Relaxed structures: Fm-3m Al(111) on I-42d SiO2(101)

6 cells of Al(111) on 2 of SiO2(101), with [1-21] along [010]; the film is strained by +4.1% and +0.3% in the plane and −1.5% along its normal. The learned potential PET-MAD placed the film on the substrate, for up to three pairs of terminations. DFT then relaxed up to 6 Å on each side of the interface, with the rest of the substrate held and the rest of the film rigid, and the same atoms of each slab alone.

The interface (Al36O40Si20), relaxed in r2SCAN+rVV10:
96
Lattice="4.8856 0 0 0 8.7825 0 0 0 46.08" pbc="T T F"
O 2.975 2.514 6.58
Si 2.403 2.222 7.972
O 1.163 1.141 8.149
O 3.547 5.538 8.181
Si 4.617 6.591 8.634
O 4.251 8.094 8.669
O 1.742 3.575 8.757
O 1.177 6.148 9.006
Si 4.835 0.843 9.128
O 3.536 1.757 9.118
Si 2.328 4.968 9.147
O 0.502 0.658 10.639
O 2.955 5.136 10.626
Si 0 0.629 12.173
O 1.221 3.969 12.243
Si 2.443 5.02 12.173
O 3.664 8.36 12.243
O 4.359 2.066 12.681
O 1.916 6.458 12.681
O 1.221 0.164 13.119
O 3.664 4.555 13.119
Si 0 3.504 13.188
Si 2.443 7.895 13.188
O 0.527 3.425 14.711
O 2.97 7.816 14.711
Si 0 3.347 16.233
Si 2.443 7.738 16.233
O 3.664 2.295 16.303
O 1.221 6.687 16.303
O 1.916 0.393 16.741
O 4.359 4.784 16.741
Si 2.443 1.831 17.248
O 1.221 2.882 17.179
Si 0 6.222 17.248
O 3.664 7.273 17.179
O 2.97 1.752 18.771
O 0.527 6.143 18.771
Si 2.443 1.673 20.293
Si 0 6.065 20.293
O 1.221 0.622 20.363
O 3.664 5.013 20.363
O 1.916 3.111 20.801
O 4.359 7.502 20.801
O 3.668 1.206 21.241
O 1.221 5.605 21.231
Si 0.008 0.154 21.322
Si 2.436 4.551 21.299
O 0.583 0.076 22.825
O 2.915 4.467 22.833
O 0.924 3.556 24.331
Si 2.277 4.44 24.312
Si 0.208 8.721 24.393
O 3.94 7.607 24.538
O 4.501 1.354 24.921
O 1.98 5.908 24.871
Si 4.727 2.888 25.317
O 3.339 3.697 25.269
O 1.532 8.399 25.264
Si 2.685 7.241 25.543
O 0.202 3.049 26.908
Al 3.55 6.944 27.905
Al 3.746 4.059 28.119
Al 1.411 2.603 28.202
Al 3.515 0.944 28.3
Al 1.148 5.65 28.322
Al 1.065 8.456 28.281
Al 0.402 4.061 30.428
Al 0.381 1.205 30.459
Al 2.881 2.627 30.492
Al 2.828 5.555 30.472
Al 0.332 7.021 30.51
Al 2.779 8.431 30.523
Al 2.005 1.144 32.74
Al 4.448 2.608 32.74
Al 2.005 4.072 32.74
Al 4.448 5.536 32.74
Al 2.005 6.999 32.74
Al 4.448 8.463 32.74
Al 3.634 1.144 35.002
Al 1.191 2.608 35.002
Al 3.634 4.072 35.002
Al 1.191 5.536 35.002
Al 3.634 6.999 35.002
Al 1.191 8.463 35.002
Al 0.405 1.141 37.258
Al 2.847 2.604 37.258
Al 0.405 4.068 37.258
Al 2.847 5.532 37.258
Al 0.405 6.995 37.258
Al 2.847 8.459 37.258
Al 2.046 1.135 39.546
Al 4.489 2.599 39.546
Al 2.046 4.063 39.546
Al 4.489 5.526 39.546
Al 2.046 6.99 39.546
Al 4.489 8.454 39.546

The strained slab of Fm-3m Al(111) alone (Al36), relaxed in r2SCAN+rVV10:
36
Lattice="4.8856 0 0 0 8.7825 0 0 0 25.6" pbc="T T F"
Al 3.634 1.14 7.125
Al 1.191 2.604 7.125
Al 3.634 4.068 7.125
Al 1.191 5.532 7.125
Al 3.634 6.995 7.125
Al 1.191 8.459 7.125
Al 0.39 1.136 9.413
Al 2.833 2.599 9.413
Al 0.39 4.063 9.413
Al 2.833 5.527 9.413
Al 0.39 6.991 9.413
Al 2.833 8.454 9.413
Al 2.042 1.136 11.669
Al 4.484 2.6 11.669
Al 2.042 4.064 11.669
Al 4.484 5.527 11.669
Al 2.042 6.991 11.669
Al 4.484 8.455 11.669
Al 3.67 1.136 13.931
Al 1.227 2.6 13.931
Al 3.67 4.064 13.931
Al 1.227 5.527 13.931
Al 3.67 6.991 13.931
Al 1.227 8.455 13.931
Al 0.441 1.132 16.187
Al 2.884 2.596 16.187
Al 0.441 4.06 16.187
Al 2.884 5.524 16.187
Al 0.441 6.987 16.187
Al 2.884 8.451 16.187
Al 2.082 1.127 18.476
Al 4.525 2.591 18.476
Al 2.082 4.054 18.476
Al 4.525 5.518 18.476
Al 2.082 6.982 18.476
Al 4.525 8.446 18.476

The interface (Al36O40Si20), relaxed in r2SCAN+rVV10:
96
Lattice="4.8856 0 0 0 8.7825 0 0 0 48" pbc="T T F"
O 3.47 1.858 7.105
O 1.534 0.347 8.418
Si 2.911 1.29 8.4
O 3.865 0.23 9.297
Si 0.498 8.667 9.489
O 2.578 2.36 9.661
O 0.556 7.126 10.002
O 0.921 0.889 11.096
Si 2.224 2.092 11.168
O 3.499 5.453 11.178
Si 4.723 6.504 11.331
O 1.781 3.452 11.9
O 3.388 1.499 12.12
O 4.134 7.805 12.113
Si 2.342 4.955 12.219
O 1.038 5.882 12.19
Si 4.638 0.527 12.304
O 0.527 0.708 13.699
O 2.97 5.099 13.699
Si 0 0.629 15.222
Si 2.443 5.02 15.222
O 1.221 3.969 15.291
O 3.664 8.36 15.291
O 4.359 2.066 15.729
O 1.916 6.458 15.729
O 1.221 0.164 16.167
Si 0 3.504 16.237
O 3.664 4.555 16.167
Si 2.443 7.895 16.237
O 0.527 3.425 17.759
O 2.97 7.816 17.759
Si 0 3.347 19.282
Si 2.443 7.738 19.282
O 3.664 2.295 19.351
O 1.221 6.687 19.351
O 1.916 0.393 19.789
O 4.359 4.784 19.789
O 1.221 2.882 20.227
O 3.664 7.273 20.227
Si 2.443 1.831 20.296
Si 0 6.222 20.296
O 2.97 1.752 21.819
O 0.527 6.143 21.819
O 0.881 0.886 23.067
Si 2.262 1.711 23.259
Si 0.169 6.081 23.412
O 1.933 3.208 23.748
O 3.939 4.948 23.731
O 4.52 7.512 23.93
Si 4.77 0.298 24.205
O 1.504 5.729 24.248
O 3.329 1.02 24.252
Si 2.554 4.521 24.451
O 0.668 0.643 25.562
O 2.767 4.171 26.019
Si 0.78 0.795 27.15
O 1.574 2.232 27.564
Si 2.434 3.735 27.559
O 4.22 0.92 27.829
O 1.601 8.363 27.784
Al 1.427 5.104 29.429
Al 3.891 0.653 29.531
Al 3.964 3.653 29.534
Al 1.531 7.838 29.453
Al 1.515 2.246 29.639
Al 3.945 6.498 29.63
Al 2.287 0.662 31.74
Al 4.742 2.127 31.778
Al 2.319 3.674 31.78
Al 4.756 5.081 31.812
Al 2.29 6.556 31.815
Al 4.765 8.023 31.77
Al 0.667 0.692 34.032
Al 3.11 2.156 34.032
Al 0.667 3.62 34.032
Al 3.11 5.083 34.032
Al 0.667 6.547 34.032
Al 3.11 8.011 34.032
Al 3.924 0.692 36.295
Al 1.481 2.156 36.295
Al 3.924 3.62 36.295
Al 1.481 5.083 36.295
Al 3.924 6.547 36.295
Al 1.481 8.011 36.295
Al 2.268 0.688 38.551
Al 4.711 2.152 38.551
Al 2.268 3.616 38.551
Al 4.711 5.08 38.551
Al 2.268 6.543 38.551
Al 4.711 8.007 38.551
Al 0.626 0.683 40.839
Al 3.069 2.147 40.839
Al 0.626 3.611 40.839
Al 3.069 5.074 40.839
Al 0.626 6.538 40.839
Al 3.069 8.002 40.839
